Relaxed structures from a DFT study of an adlayer of NH3 on Al/Ir-terminated IrAl(110)

They can include metastable forms and reference structures, such as a clean host or a free molecule. Learned potentials proposed many of the starting structures, and made any amorphous part.

A slab (Al32H12Ir32N4), relaxed in rev-vdW-DF2 with the first 32 atoms held:
80
Lattice="10.4141 0 0 -3.4714 9.8185 0 0 0 22.5" pbc="T T F"
Ir 0.868 1.227 6
Al 3.471 1.227 6
Ir 6.075 1.227 6
Al 8.678 1.227 6
Al 0 3.682 6
Ir 2.603 3.682 6
Al 5.207 3.682 6
Ir 7.81 3.682 6
Ir -0.868 6.136 6
Al 1.736 6.136 6
Ir 4.339 6.136 6
Al 6.943 6.136 6
Al -1.736 8.591 6
Ir 0.868 8.591 6
Al 3.471 8.591 6
Ir 6.075 8.591 6
Al 0 0 8.126
Ir 2.603 0 8.126
Al 5.207 0 8.126
Ir 7.81 0 8.126
Ir -0.868 2.455 8.126
Al 1.736 2.455 8.126
Ir 4.339 2.455 8.126
Al 6.943 2.455 8.126
Al -1.736 4.909 8.126
Ir 0.868 4.909 8.126
Al 3.471 4.909 8.126
Ir 6.075 4.909 8.126
Ir -2.603 7.364 8.126
Al 0 7.364 8.126
Ir 2.603 7.364 8.126
Al 5.207 7.364 8.126
Ir 0.891 1.211 10.203
Ir 6.104 1.207 10.22
Ir 2.58 3.698 10.203
Ir 7.781 3.703 10.22
Ir -0.839 6.116 10.22
Ir 4.362 6.12 10.203
Ir 0.838 8.612 10.22
Ir 6.052 8.608 10.203
Al 3.485 1.24 10.291
Al 8.685 1.244 10.291
Al -0.014 3.67 10.291
Al 5.2 3.665 10.291
Al 6.956 6.149 10.291
Al 1.743 6.153 10.291
Al -1.743 8.575 10.291
Al 3.458 8.579 10.291
Ir -0.854 2.445 12.317
Ir 4.325 2.464 12.317
Ir 2.617 7.354 12.317
Ir 7.797 7.374 12.317
Al 0 0 12.386
Al 5.207 0 12.449
Ir 7.78 0.022 12.375
Al 1.736 2.454 12.386
Al 6.943 2.455 12.449
Al -1.736 4.909 12.449
Ir 0.837 4.931 12.375
Al 3.472 4.909 12.387
Ir 6.106 4.888 12.375
Al 0 7.364 12.449
Al 5.207 7.364 12.386
Ir -0.837 9.797 12.375
N 2.43 0.125 14.575
N 1.041 4.783 14.575
N 5.907 5.044 14.575
N 4.514 9.694 14.575
H 1.618 0.694 14.846
H 1.856 4.217 14.846
H 5.078 5.587 14.846
H 5.325 9.122 14.845
H 6.74 5.516 14.943
H 3.275 0.564 14.955
H 8.113 0.819 14.956
H 5.821 4.101 14.969
H 0.197 4.34 14.953
H 1.159 5.727 14.959
H -1.164 9 14.957
H 3.668 9.259 14.956

A slab (Al32H12Ir32N4), relaxed in rev-vdW-DF2 with the first 32 atoms held:
80
Lattice="10.4141 0 0 -3.4714 9.8185 0 0 0 22.5" pbc="T T F"
Ir 0.868 1.227 6
Al 3.471 1.227 6
Ir 6.075 1.227 6
Al 8.678 1.227 6
Al 0 3.682 6
Ir 2.603 3.682 6
Al 5.207 3.682 6
Ir 7.81 3.682 6
Ir -0.868 6.136 6
Al 1.736 6.136 6
Ir 4.339 6.136 6
Al 6.943 6.136 6
Al -1.736 8.591 6
Ir 0.868 8.591 6
Al 3.471 8.591 6
Ir 6.075 8.591 6
Al 0 0 8.126
Ir 2.603 0 8.126
Al 5.207 0 8.126
Ir 7.81 0 8.126
Ir -0.868 2.455 8.126
Al 1.736 2.455 8.126
Ir 4.339 2.455 8.126
Al 6.943 2.455 8.126
Al -1.736 4.909 8.126
Ir 0.868 4.909 8.126
Al 3.471 4.909 8.126
Ir 6.075 4.909 8.126
Ir -2.603 7.364 8.126
Al 0 7.364 8.126
Ir 2.603 7.364 8.126
Al 5.207 7.364 8.126
Ir 0.891 1.211 10.203
Ir 6.104 1.207 10.22
Ir 2.58 3.698 10.203
Ir 7.781 3.703 10.22
Ir -0.839 6.116 10.22
Ir 4.362 6.12 10.203
Ir 0.838 8.612 10.22
Ir 6.052 8.607 10.203
Al 3.485 1.24 10.291
Al 8.685 1.244 10.291
Al -0.014 3.669 10.291
Al 5.2 3.665 10.291
Al 6.956 6.149 10.291
Al 1.743 6.153 10.291
Al -1.743 8.574 10.291
Al 3.458 8.579 10.291
Ir -0.854 2.445 12.317
Ir 4.326 2.465 12.317
Ir 2.617 7.354 12.317
Ir 7.797 7.374 12.317
Al -0.001 0 12.388
Al 5.207 0 12.449
Ir 7.779 0.02 12.375
Al 1.736 2.455 12.386
Al 6.943 2.453 12.449
Al -1.737 4.909 12.449
Ir 0.837 4.93 12.375
Al 3.47 4.91 12.386
Ir 6.104 4.886 12.375
Al 0 7.364 12.449
Al 5.208 7.362 12.387
Ir -0.838 9.798 12.375
N 2.437 0.131 14.576
N 1.04 4.781 14.575
N 5.89 5.015 14.575
N 4.498 9.68 14.576
H 1.609 0.676 14.848
H 1.858 4.221 14.846
H 5.112 5.629 14.848
H 5.338 9.154 14.85
H 3.271 0.601 14.943
H 5.701 4.072 14.934
H 3.673 9.186 14.934
H 8.031 0.803 14.976
H 0.199 4.33 14.95
H 6.756 5.39 14.976
H 1.149 5.724 14.961
H -1.122 9.006 14.968

A slab (Al32H15Ir32N5), relaxed in rev-vdW-DF2 with the first 32 atoms held:
84
Lattice="10.4141 0 0 -3.4714 9.8185 0 0 0 22.5" pbc="T T F"
Ir 0.868 1.227 6
Al 3.471 1.227 6
Ir 6.075 1.227 6
Al 8.678 1.227 6
Al 0 3.682 6
Ir 2.603 3.682 6
Al 5.207 3.682 6
Ir 7.81 3.682 6
Ir -0.868 6.136 6
Al 1.736 6.136 6
Ir 4.339 6.136 6
Al 6.943 6.136 6
Al -1.736 8.591 6
Ir 0.868 8.591 6
Al 3.471 8.591 6
Ir 6.075 8.591 6
Al 0 0 8.126
Ir 2.603 0 8.126
Al 5.207 0 8.126
Ir 7.81 0 8.126
Ir -0.868 2.455 8.126
Al 1.736 2.455 8.126
Ir 4.339 2.455 8.126
Al 6.943 2.455 8.126
Al -1.736 4.909 8.126
Ir 0.868 4.909 8.126
Al 3.471 4.909 8.126
Ir 6.075 4.909 8.126
Ir -2.603 7.364 8.126
Al 0 7.364 8.126
Ir 2.603 7.364 8.126
Al 5.207 7.364 8.126
Ir 0.839 1.244 10.199
Ir 6.072 1.224 10.23
Ir 2.632 3.666 10.2
Ir 7.813 3.686 10.23
Ir -0.861 6.146 10.201
Ir 4.364 6.115 10.199
Ir 0.861 8.582 10.201
Ir 6.05 8.613 10.199
Al 3.467 1.209 10.29
Al 8.67 1.233 10.307
Al 0.004 3.701 10.291
Al 5.215 3.676 10.308
Al 1.731 6.14 10.274
Al 6.959 6.146 10.29
Al -1.731 8.588 10.273
Al 3.455 8.581 10.291
Al 1.735 2.455 12.343
Ir 0.89 4.927 12.306
Ir 2.594 7.337 12.305
Ir -2.594 7.39 12.303
Al 5.207 7.364 12.343
Ir -0.89 9.801 12.303
Ir 7.77 0.003 12.382
Ir 4.354 2.417 12.383
Al 6.942 2.455 12.399
Ir 9.529 2.492 12.382
Al 3.455 4.92 12.399
Ir 6.115 4.908 12.383
Al -1.681 4.987 12.429
Al 1.681 9.741 12.429
Al -3.455 9.807 12.396
Al -0.002 7.366 12.835
N 4.016 2.365 14.603
N -0.542 2.531 14.602
N 6.053 5.242 14.603
N 4.376 9.486 14.603
H 3.493 1.485 14.729
H -0.007 3.404 14.729
H 6.71 6.027 14.73
H 3.73 8.692 14.729
H 0.034 1.75 14.941
H 3.431 3.139 14.944
H 5.129 5.537 14.944
N 0.003 7.36 14.928
H 5.305 9.202 14.94
H 7.513 0.463 15.157
H 4.878 2.323 15.157
H 9.011 2.583 15.157
H 6.379 4.442 15.155
H -0.042 6.388 15.259
H 0.879 7.776 15.264
H -0.801 7.892 15.279

A slab (Al32H15Ir32N5), relaxed in rev-vdW-DF2 with the first 32 atoms held:
84
Lattice="10.4141 0 0 -3.4714 9.8185 0 0 0 22.5" pbc="T T F"
Ir 0.868 1.227 6
Al 3.471 1.227 6
Ir 6.075 1.227 6
Al 8.678 1.227 6
Al 0 3.682 6
Ir 2.603 3.682 6
Al 5.207 3.682 6
Ir 7.81 3.682 6
Ir -0.868 6.136 6
Al 1.736 6.136 6
Ir 4.339 6.136 6
Al 6.943 6.136 6
Al -1.736 8.591 6
Ir 0.868 8.591 6
Al 3.471 8.591 6
Ir 6.075 8.591 6
Al 0 0 8.126
Ir 2.603 0 8.126
Al 5.207 0 8.126
Ir 7.81 0 8.126
Ir -0.868 2.455 8.126
Al 1.736 2.455 8.126
Ir 4.339 2.455 8.126
Al 6.943 2.455 8.126
Al -1.736 4.909 8.126
Ir 0.868 4.909 8.126
Al 3.471 4.909 8.126
Ir 6.075 4.909 8.126
Ir -2.603 7.364 8.126
Al 0 7.364 8.126
Ir 2.603 7.364 8.126
Al 5.207 7.364 8.126
Ir 0.892 1.212 10.21
Ir 6.094 1.213 10.212
Ir 2.583 3.696 10.212
Ir 7.786 3.697 10.208
Ir -0.861 6.133 10.228
Ir 4.361 6.118 10.208
Ir 0.846 8.609 10.21
Ir 6.069 8.596 10.228
Al 3.478 1.238 10.28
Al 8.688 1.236 10.291
Al -0.009 3.673 10.29
Al 5.199 3.671 10.279
Al 1.741 6.148 10.291
Al 6.949 6.145 10.299
Al -1.741 8.584 10.302
Al 3.466 8.58 10.29
Ir -0.867 2.454 12.322
Ir 4.338 2.454 12.316
Ir 2.603 7.365 12.322
Al 0.017 0.041 12.41
Ir 2.617 0.019 12.377
Al 5.226 0.001 12.39
Al 6.947 2.439 12.39
Al 1.729 2.473 12.39
Ir 0.82 4.944 12.38
Al 3.455 4.909 12.39
Ir 6.063 4.892 12.371
Al 8.662 4.863 12.401
Al 5.169 7.334 12.402
Al 0.033 7.395 12.409
Ir 7.807 7.362 12.39
Ir 4.386 9.786 12.379
N 7.606 0.141 14.583
N 2.832 0.324 14.613
H 3.429 1.172 14.592
H 5.285 3.798 14.645
N 5.882 4.642 14.597
N 1.075 4.769 14.583
N 7.812 7.354 14.649
H 6.8 0.727 14.84
H 1.888 4.191 14.839
H 8.453 0.57 14.973
H 0.233 4.329 14.97
H 1.215 5.71 14.966
H -2.19 6.495 15.029
H 6.867 7.458 15.034
H -2.04 8.145 14.973
H 3.983 9.018 14.962
H 1.967 0.561 15.116
H 6.767 4.436 15.076
H 5.392 5.408 15.074
H -0.124 9.408 15.115

A slab (Al32H15Ir32N5), relaxed in rev-vdW-DF2 with the first 32 atoms held:
84
Lattice="10.4141 0 0 -3.4714 9.8185 0 0 0 22.5" pbc="T T F"
Ir 0.868 1.227 6
Al 3.471 1.227 6
Ir 6.075 1.227 6
Al 8.678 1.227 6
Al 0 3.682 6
Ir 2.603 3.682 6
Al 5.207 3.682 6
Ir 7.81 3.682 6
Ir -0.868 6.136 6
Al 1.736 6.136 6
Ir 4.339 6.136 6
Al 6.943 6.136 6
Al -1.736 8.591 6
Ir 0.868 8.591 6
Al 3.471 8.591 6
Ir 6.075 8.591 6
Al 0 0 8.126
Ir 2.603 0 8.126
Al 5.207 0 8.126
Ir 7.81 0 8.126
Ir -0.868 2.455 8.126
Al 1.736 2.455 8.126
Ir 4.339 2.455 8.126
Al 6.943 2.455 8.126
Al -1.736 4.909 8.126
Ir 0.868 4.909 8.126
Al 3.471 4.909 8.126
Ir 6.075 4.909 8.126
Ir -2.603 7.364 8.126
Al 0 7.364 8.126
Ir 2.603 7.364 8.126
Al 5.207 7.364 8.126
Ir 0.894 1.203 10.207
Ir 6.081 1.237 10.188
Ir 2.578 3.702 10.203
Ir 7.817 3.668 10.194
Ir -0.836 6.105 10.202
Ir 4.313 6.163 10.21
Ir 0.86 8.601 10.225
Ir 6.08 8.582 10.198
Al 3.483 1.237 10.294
Al 8.678 1.225 10.273
Al -0.01 3.66 10.29
Al 5.212 3.684 10.264
Al 1.743 6.147 10.306
Al 6.938 6.131 10.272
Al -1.733 8.579 10.287
Al 3.484 8.601 10.301
Ir 7.828 0.024 12.305
Ir 9.553 2.415 12.303
Ir 4.366 2.486 12.295
Ir 6.079 4.888 12.271
Ir 7.817 7.341 12.285
Al 5.264 0.078 12.386
Al 1.76 2.435 12.357
Ir 0.853 4.891 12.371
Al 3.512 4.903 12.426
Al 8.636 4.868 12.439
Al -0.02 7.323 12.373
Ir 2.668 7.351 12.377
Ir -0.798 9.77 12.381
Al 6.923 9.782 12.416
Al 5.249 7.364 12.702
Al 6.97 2.458 12.81
N 2.361 0.175 14.579
N 0.77 4.641 14.591
N 2.481 7.683 14.585
H 0.2 3.786 14.691
H 3.053 8.525 14.748
H 1.52 0.721 14.81
N 5.588 7.237 14.834
H 6.621 7.244 14.768
N 6.909 2.543 14.903
H 1.522 7.881 14.897
H 3.177 0.66 14.97
H 1.687 4.472 15.021
H -1.21 9.058 14.987
H 0.293 5.409 15.075
H 2.849 6.904 15.14
H 5.97 2.268 15.216
H 7.081 3.513 15.196
H 5.318 6.317 15.21
H 7.62 1.923 15.306
H 5.291 7.996 15.461

A slab (Al32H15Ir32N5), relaxed in rev-vdW-DF2 with the first 32 atoms held:
84
Lattice="10.4141 0 0 -3.4714 9.8185 0 0 0 22.5" pbc="T T F"
Ir 0.868 1.227 6
Al 3.471 1.227 6
Ir 6.075 1.227 6
Al 8.678 1.227 6
Al 0 3.682 6
Ir 2.603 3.682 6
Al 5.207 3.682 6
Ir 7.81 3.682 6
Ir -0.868 6.136 6
Al 1.736 6.136 6
Ir 4.339 6.136 6
Al 6.943 6.136 6
Al -1.736 8.591 6
Ir 0.868 8.591 6
Al 3.471 8.591 6
Ir 6.075 8.591 6
Al 0 0 8.126
Ir 2.603 0 8.126
Al 5.207 0 8.126
Ir 7.81 0 8.126
Ir -0.868 2.455 8.126
Al 1.736 2.455 8.126
Ir 4.339 2.455 8.126
Al 6.943 2.455 8.126
Al -1.736 4.909 8.126
Ir 0.868 4.909 8.126
Al 3.471 4.909 8.126
Ir 6.075 4.909 8.126
Ir -2.603 7.364 8.126
Al 0 7.364 8.126
Ir 2.603 7.364 8.126
Al 5.207 7.364 8.126
Ir 0.891 1.209 10.21
Ir 6.08 1.222 10.228
Ir 2.596 3.686 10.228
Ir 7.789 3.7 10.208
Ir -0.847 6.122 10.212
Ir 4.365 6.122 10.208
Ir 0.844 8.606 10.21
Ir 6.056 8.605 10.212
Al 3.477 1.234 10.302
Al 8.684 1.238 10.29
Al -0.005 3.67 10.291
Al 5.201 3.673 10.299
Al 1.746 6.145 10.291
Al 6.951 6.147 10.279
Al -1.742 8.581 10.28
Al 3.463 8.582 10.291
Ir -0.867 2.453 12.322
Ir -2.6 7.362 12.316
Ir 2.604 7.364 12.322
Ir 7.768 0.029 12.378
Al 1.704 2.422 12.408
Ir 4.349 2.451 12.391
Al 6.982 2.483 12.403
Al -1.718 4.908 12.388
Ir 0.92 4.871 12.381
Ir 6.087 4.927 12.371
Al 3.49 4.955 12.399
Al 0.008 7.345 12.387
Al 5.205 7.379 12.392
Ir -0.882 9.8 12.377
Al 1.72 9.776 12.411
Al 6.925 9.816 12.392
N 4.316 2.477 14.649
N 0.654 5.062 14.581
N 6.27 5.174 14.597
H 6.872 6.014 14.645
H -1.681 8.637 14.592
N -1.089 9.49 14.613
N 4.533 9.685 14.585
H -0.168 5.629 14.83
H 5.335 9.097 14.849
H 8.158 0.809 14.96
H 3.748 1.691 14.972
H 5.256 2.373 15.047
H 3.901 3.34 15.019
H 0.529 4.123 14.974
H 1.489 5.519 14.964
H 3.683 9.262 14.972
H 1.862 0.4 15.118
H 6.754 4.404 15.074
H 5.386 5.387 15.076
H -0.222 9.257 15.113

A slab (Al32H18Ir32N6), relaxed in rev-vdW-DF2 with the first 32 atoms held:
88
Lattice="10.4141 0 0 -3.4714 9.8185 0 0 0 22.5" pbc="T T F"
Ir 0.868 1.227 6
Al 3.471 1.227 6
Ir 6.075 1.227 6
Al 8.678 1.227 6
Al 0 3.682 6
Ir 2.603 3.682 6
Al 5.207 3.682 6
Ir 7.81 3.682 6
Ir -0.868 6.136 6
Al 1.736 6.136 6
Ir 4.339 6.136 6
Al 6.943 6.136 6
Al -1.736 8.591 6
Ir 0.868 8.591 6
Al 3.471 8.591 6
Ir 6.075 8.591 6
Al 0 0 8.126
Ir 2.603 0 8.126
Al 5.207 0 8.126
Ir 7.81 0 8.126
Ir -0.868 2.455 8.126
Al 1.736 2.455 8.126
Ir 4.339 2.455 8.126
Al 6.943 2.455 8.126
Al -1.736 4.909 8.126
Ir 0.868 4.909 8.126
Al 3.471 4.909 8.126
Ir 6.075 4.909 8.126
Ir -2.603 7.364 8.126
Al 0 7.364 8.126
Ir 2.603 7.364 8.126
Al 5.207 7.364 8.126
Ir 6.075 1.213 10.19
Ir 0.85 1.254 10.204
Ir 2.602 3.676 10.191
Ir 7.805 3.684 10.223
Ir 4.37 6.112 10.201
Ir -0.893 6.164 10.211
Ir 0.873 8.592 10.204
Ir 6.103 8.571 10.199
Al 3.472 1.224 10.276
Al 8.675 1.219 10.281
Al 0.005 3.691 10.289
Al 5.204 3.668 10.286
Al 1.727 6.144 10.268
Al 6.949 6.133 10.304
Al -1.712 8.607 10.294
Al 3.468 8.591 10.265
Ir 2.635 0.018 12.302
Ir 4.335 2.435 12.294
Ir 0.872 4.915 12.285
Ir 2.615 7.366 12.268
Ir 4.348 9.789 12.285
Al 0.025 0.018 12.36
Ir -0.852 2.439 12.359
Al 6.906 2.381 12.376
Al -1.693 4.926 12.385
Al 3.433 4.891 12.4
Ir 6.1 4.874 12.376
Ir -2.548 7.363 12.37
Al 5.189 7.367 12.377
Al 1.749 2.462 12.699
Al 0.058 7.403 12.699
Al 1.745 9.802 12.769
N 9.376 2.432 14.587
N 5.809 4.828 14.605
N -2.711 7.688 14.575
H 5.327 3.926 14.736
H -2.068 8.477 14.742
N 2.051 2.486 14.839
H 3.079 2.582 14.763
N 5.39 0.095 14.889
H 8.395 2.291 14.852
H 0.146 6.006 14.91
N 0.369 7.015 14.864
H 1.401 7.061 14.869
H 6.76 7.982 14.865
H -0.507 1.654 14.995
H -0.703 3.324 14.973
H 5.198 5.575 14.96
H 5.621 1.08 15.074
H 6.681 4.821 15.146
H -2.421 6.881 15.141
H 2.694 9.321 15.211
H 1.863 1.585 15.3
H 1.681 3.272 15.391
H 1.051 9.689 15.391
H -0.011 7.501 15.691

A slab (Al32H18Ir32N6), relaxed in rev-vdW-DF2 with the first 32 atoms held:
88
Lattice="10.4141 0 0 -3.4714 9.8185 0 0 0 22.5" pbc="T T F"
Ir 0.868 1.227 6
Al 3.471 1.227 6
Ir 6.075 1.227 6
Al 8.678 1.227 6
Al 0 3.682 6
Ir 2.603 3.682 6
Al 5.207 3.682 6
Ir 7.81 3.682 6
Ir -0.868 6.136 6
Al 1.736 6.136 6
Ir 4.339 6.136 6
Al 6.943 6.136 6
Al -1.736 8.591 6
Ir 0.868 8.591 6
Al 3.471 8.591 6
Ir 6.075 8.591 6
Al 0 0 8.126
Ir 2.603 0 8.126
Al 5.207 0 8.126
Ir 7.81 0 8.126
Ir -0.868 2.455 8.126
Al 1.736 2.455 8.126
Ir 4.339 2.455 8.126
Al 6.943 2.455 8.126
Al -1.736 4.909 8.126
Ir 0.868 4.909 8.126
Al 3.471 4.909 8.126
Ir 6.075 4.909 8.126
Ir -2.603 7.364 8.126
Al 0 7.364 8.126
Ir 2.603 7.364 8.126
Al 5.207 7.364 8.126
Ir 6.105 1.195 10.201
Ir 0.851 1.254 10.202
Ir 2.613 3.668 10.199
Ir 7.808 3.687 10.219
Ir 4.369 6.104 10.201
Ir -0.885 6.163 10.202
Ir 0.878 8.577 10.199
Ir 6.072 8.596 10.219
Al 3.469 1.223 10.274
Al 8.688 1.23 10.301
Al 0.016 3.693 10.29
Al 5.21 3.665 10.285
Al 1.733 6.132 10.275
Al 6.953 6.139 10.302
Al -1.719 8.602 10.29
Al 3.475 8.574 10.285
Ir 2.624 0 12.3
Ir 4.367 2.422 12.294
Al 6.945 2.398 12.349
Ir 0.888 4.909 12.3
Ir 2.631 7.331 12.294
Al 5.209 7.308 12.349
Al 0.063 0.034 12.373
Ir -0.8 2.449 12.369
Ir 6.134 4.85 12.381
Al -1.672 4.944 12.373
Al 3.446 4.866 12.413
Ir -2.536 7.359 12.37
Al 1.711 9.775 12.413
Ir 4.398 9.76 12.381
Al 1.797 2.456 12.743
Al 0.062 7.365 12.743
N 9.439 2.738 14.588
N 5.771 4.826 14.601
N 7.704 7.647 14.59
N 4.035 9.735 14.602
H 5.38 3.882 14.747
H 3.643 8.792 14.747
H 3.146 2.319 14.807
H -0.432 3.598 14.768
H 1.411 7.221 14.807
H -2.165 8.506 14.77
H 6.807 0.605 14.915
N 2.118 2.412 14.872
H 8.477 2.896 14.914
H 5.071 5.514 14.914
N 0.383 7.319 14.874
H 6.743 7.806 14.916
H -0.575 1.962 15.13
H -2.309 6.871 15.131
H 8.353 0.018 15.173
H 6.618 4.928 15.172
H 1.769 1.565 15.345
H 0.031 6.476 15.348
H 1.892 3.255 15.417
H 0.163 8.164 15.418

A slab (Al32H18Ir32N6), relaxed in rev-vdW-DF2 with the first 32 atoms held:
88
Lattice="10.4141 0 0 -3.4714 9.8185 0 0 0 22.5" pbc="T T F"
Ir 0.868 1.227 6
Al 3.471 1.227 6
Ir 6.075 1.227 6
Al 8.678 1.227 6
Al 0 3.682 6
Ir 2.603 3.682 6
Al 5.207 3.682 6
Ir 7.81 3.682 6
Ir -0.868 6.136 6
Al 1.736 6.136 6
Ir 4.339 6.136 6
Al 6.943 6.136 6
Al -1.736 8.591 6
Ir 0.868 8.591 6
Al 3.471 8.591 6
Ir 6.075 8.591 6
Al 0 0 8.126
Ir 2.603 0 8.126
Al 5.207 0 8.126
Ir 7.81 0 8.126
Ir -0.868 2.455 8.126
Al 1.736 2.455 8.126
Ir 4.339 2.455 8.126
Al 6.943 2.455 8.126
Al -1.736 4.909 8.126
Ir 0.868 4.909 8.126
Al 3.471 4.909 8.126
Ir 6.075 4.909 8.126
Ir -2.603 7.364 8.126
Al 0 7.364 8.126
Ir 2.603 7.364 8.126
Al 5.207 7.364 8.126
Ir 6.105 1.203 10.201
Ir 0.843 1.254 10.211
Ir 2.608 3.684 10.204
Ir 7.838 3.662 10.199
Ir 4.339 6.123 10.19
Ir -0.886 6.163 10.205
Ir 0.866 8.585 10.191
Ir 6.071 8.592 10.224
Al 3.463 1.235 10.268
Al 8.685 1.224 10.303
Al 0.024 3.697 10.294
Al 5.203 3.682 10.264
Al 1.736 6.133 10.277
Al 6.939 6.128 10.282
Al -1.73 8.599 10.289
Al 3.468 8.578 10.285
Ir 2.608 0.007 12.283
Ir 4.347 2.46 12.268
Ir 0.896 4.929 12.303
Ir 6.08 4.88 12.286
Ir 2.599 7.347 12.294
Al 0.041 0.014 12.387
Ir -0.812 2.453 12.37
Al 6.921 2.458 12.38
Al -1.714 4.925 12.355
Ir -2.597 7.35 12.361
Al 5.168 7.292 12.377
Al 1.698 9.804 12.402
Ir 4.356 9.79 12.374
Al 1.791 2.495 12.699
Al 0.011 7.373 12.693
Al 3.478 4.895 12.771
N -0.981 2.783 14.575
N 7.649 7.26 14.589
N 4.105 9.715 14.606
H -0.337 3.571 14.741
H 1.343 7.568 14.747
H 3.617 8.815 14.733
H 6.713 6.9 14.815
N 0.32 7.424 14.836
H 1.871 1.089 14.905
N 2.1 2.096 14.864
H 3.132 2.138 14.871
H 8.49 3.079 14.862
N 3.635 5.004 14.891
H 6.979 0.645 14.979
H -2.09 6.599 14.989
H -2.629 8.185 15.016
H -0.694 1.976 15.142
H 3.858 5.991 15.079
H 4.985 9.692 15.133
H 4.409 4.415 15.223
H 0.184 6.522 15.312
H 2.762 4.775 15.382
H -0.081 8.2 15.38
H 1.72 2.581 15.693

A slab (Al32H18Ir32N6), relaxed in rev-vdW-DF2 with the first 32 atoms held:
88
Lattice="10.4141 0 0 -3.4714 9.8185 0 0 0 22.5" pbc="T T F"
Ir 0.868 1.227 6
Al 3.471 1.227 6
Ir 6.075 1.227 6
Al 8.678 1.227 6
Al 0 3.682 6
Ir 2.603 3.682 6
Al 5.207 3.682 6
Ir 7.81 3.682 6
Ir -0.868 6.136 6
Al 1.736 6.136 6
Ir 4.339 6.136 6
Al 6.943 6.136 6
Al -1.736 8.591 6
Ir 0.868 8.591 6
Al 3.471 8.591 6
Ir 6.075 8.591 6
Al 0 0 8.126
Ir 2.603 0 8.126
Al 5.207 0 8.126
Ir 7.81 0 8.126
Ir -0.868 2.455 8.126
Al 1.736 2.455 8.126
Ir 4.339 2.455 8.126
Al 6.943 2.455 8.126
Al -1.736 4.909 8.126
Ir 0.868 4.909 8.126
Al 3.471 4.909 8.126
Ir 6.075 4.909 8.126
Ir -2.603 7.364 8.126
Al 0 7.364 8.126
Ir 2.603 7.364 8.126
Al 5.207 7.364 8.126
Ir 6.096 1.201 10.202
Ir 0.846 1.254 10.202
Ir 2.611 3.685 10.201
Ir 7.82 3.673 10.218
Ir 4.364 6.105 10.202
Ir -0.893 6.168 10.202
Ir 0.86 8.588 10.201
Ir 6.065 8.6 10.218
Al 3.471 1.227 10.264
Al 8.678 1.227 10.302
Al 0.006 3.7 10.284
Al 5.199 3.672 10.296
Al 1.736 6.136 10.278
Al 6.943 6.136 10.299
Al -1.728 8.601 10.296
Al 3.465 8.572 10.284
Al 0.026 0.039 12.343
Ir 2.592 0.027 12.302
Ir 4.351 2.427 12.302
Al 6.917 2.416 12.344
Ir 0.878 4.926 12.295
Ir 2.593 7.347 12.295
Al 1.785 2.484 12.411
Ir 9.499 2.516 12.38
Ir 6.026 4.92 12.369
Al -1.688 4.961 12.377
Al 5.159 7.312 12.377
Ir -2.554 7.353 12.368
Al 1.687 9.789 12.411
Ir 4.386 9.756 12.38
Al 3.446 4.895 12.737
Al 0.025 7.378 12.736
N -0.531 2.492 14.594
N 6.25 4.593 14.581
N 7.636 7.682 14.58
N 4.001 9.778 14.594
H -2.282 8.571 14.749
H -0.121 3.423 14.765
H 5.759 3.702 14.75
H 2.13 4.777 14.826
H 1.343 7.482 14.825
H 3.591 8.847 14.764
H 6.787 0.672 14.886
H 0.154 1.779 14.886
H 7.226 4.48 14.885
N 3.163 4.775 14.879
N 0.31 7.493 14.879
H 6.661 7.801 14.884
H 5.819 5.332 15.148
H -2.351 6.941 15.149
H 8.321 0.058 15.162
H 9.034 2.393 15.161
H 3.462 3.895 15.321
H 0.019 8.375 15.322
H 3.454 5.587 15.44
H 0.013 6.683 15.44

A slab (Al32H21Ir32N7), relaxed in rev-vdW-DF2 with the first 32 atoms held:
92
Lattice="10.4141 0 0 -3.4714 9.8185 0 0 0 22.5" pbc="T T F"
Ir 0.868 1.227 6
Al 3.471 1.227 6
Ir 6.075 1.227 6
Al 8.678 1.227 6
Al 0 3.682 6
Ir 2.603 3.682 6
Al 5.207 3.682 6
Ir 7.81 3.682 6
Ir -0.868 6.136 6
Al 1.736 6.136 6
Ir 4.339 6.136 6
Al 6.943 6.136 6
Al -1.736 8.591 6
Ir 0.868 8.591 6
Al 3.471 8.591 6
Ir 6.075 8.591 6
Al 0 0 8.126
Ir 2.603 0 8.126
Al 5.207 0 8.126
Ir 7.81 0 8.126
Ir -0.868 2.455 8.126
Al 1.736 2.455 8.126
Ir 4.339 2.455 8.126
Al 6.943 2.455 8.126
Al -1.736 4.909 8.126
Ir 0.868 4.909 8.126
Al 3.471 4.909 8.126
Ir 6.075 4.909 8.126
Ir -2.603 7.364 8.126
Al 0 7.364 8.126
Ir 2.603 7.364 8.126
Al 5.207 7.364 8.126
Ir 0.87 1.231 10.225
Ir 6.092 1.214 10.218
Ir 2.634 3.66 10.205
Ir 7.812 3.685 10.222
Ir 4.338 6.134 10.227
Ir -0.889 6.151 10.199
Ir 0.866 8.589 10.222
Ir 6.09 8.58 10.221
Al 3.479 1.217 10.293
Al 8.687 1.224 10.292
Al 0.008 3.683 10.273
Al 5.219 3.679 10.294
Al 1.738 6.129 10.274
Al 6.941 6.131 10.296
Al -1.731 8.595 10.296
Al 3.476 8.583 10.295
Al -1.692 4.905 12.339
Ir 0.852 4.921 12.305
Al 0.015 7.325 12.337
Al 5.212 7.37 12.349
Al -3.467 9.812 12.346
Ir 7.761 0.037 12.388
Ir -0.772 2.408 12.382
Al 1.77 2.509 12.382
Ir 4.314 2.471 12.376
Al 6.979 2.454 12.36
Al 3.432 4.857 12.382
Ir 6.158 4.853 12.397
Ir 2.675 7.286 12.387
Ir 7.752 7.405 12.401
Ir -0.783 9.759 12.396
Al 1.753 9.78 12.364
N 2.202 0.256 14.635
N 4.641 2.245 14.613
N -0.886 2.808 14.605
N 5.686 5.212 14.639
H 1.601 6.349 14.636
N -2.182 7.061 14.612
N 2.208 7.189 14.628
N 4.533 9.691 14.623
H -0.252 3.617 14.711
H 8.22 6.056 14.836
H 5.743 6.22 14.848
H -1.229 7.382 14.835
H -2.204 9.69 14.841
H 2.161 1.255 14.884
H 4.626 1.251 14.882
H 5.572 2.599 14.876
H 8.594 3.086 14.945
H 4.727 4.923 14.878
H 5.508 9.499 14.909
H 1.665 7.981 15.006
H 3.961 8.912 14.963
H 7.685 0.722 15.107
H -0.54 2.042 15.197
H 3.938 2.741 15.181
H 7.576 7.54 15.246
H 6.329 4.719 15.278
H 3.001 7.005 15.257
H -0.594 9.623 15.272
